Relaxed crystal structures

WMo2Se6 (P3m1), relaxed in r2SCAN+D4:
{"group": "P3m1", "cell": {"a": 3.308, "c": 19.771}, "sites": [["Mo", "1a", 0, 0, 0.1667], ["Se", "1b", "1/3", "2/3", 0.083], ["Se", "1b", "1/3", "2/3", 0.2504], ["W", "1b", "1/3", "2/3", 0.5002], ["Se", "1c", "2/3", "1/3", 0.4162], ["Se", "1c", "2/3", "1/3", 0.5842], ["Mo", "1c", "2/3", "1/3", 0.8341], ["Se", "1a", 0, 0, 0.7504], ["Se", "1a", 0, 0, 0.9177]]}

WMo2Se4S2 (P3m1), relaxed in r2SCAN+D4:
{"group": "P3m1", "cell": {"a": 3.26, "c": 19.457}, "sites": [["Mo", "1a", 0, 0, 0.171], ["Se", "1b", "1/3", "2/3", 0.0851], ["Se", "1b", "1/3", "2/3", 0.2569], ["W", "1b", "1/3", "2/3", 0.5013], ["S", "1c", "2/3", "1/3", 0.4226], ["S", "1c", "2/3", "1/3", 0.58], ["Mo", "1c", "2/3", "1/3", 0.8299], ["Se", "1a", 0, 0, 0.744], ["Se", "1a", 0, 0, 0.9158]]}

MoPSe2 (P-3m1), relaxed in r2SCAN+D4:
{"group": "P-3m1", "cell": {"a": 3.298, "c": 17.7}, "sites": [["P", "2d", "1/3", "2/3", 0.0344], ["Se", "2d", "1/3", "2/3", 0.7801], ["Mo", "2d", "1/3", "2/3", 0.3137], ["Se", "2d", "1/3", "2/3", 0.5926]]}

MoP2Se2 (P3m1), relaxed in r2SCAN+D4:
{"group": "P3m1", "cell": {"a": 3.296, "c": 11.218}, "sites": [["Mo", "1a", 0, 0, 0.5], ["Se", "1b", "1/3", "2/3", 0.3521], ["Se", "1b", "1/3", "2/3", 0.648], ["P", "1a", 0, 0, 0.9394], ["P", "1c", "2/3", "1/3", 0.0478]]}

MoP2Se2 (P63/mmc), relaxed in r2SCAN+D4:
{"group": "P6_3/mmc", "cell": {"a": 3.292, "c": 22.239}, "sites": [["Mo", "2c", "1/3", "2/3", 0.25], ["Se", "4f", "1/3", "2/3", 0.6753], ["P", "4f", "1/3", "2/3", 0.0274]]}
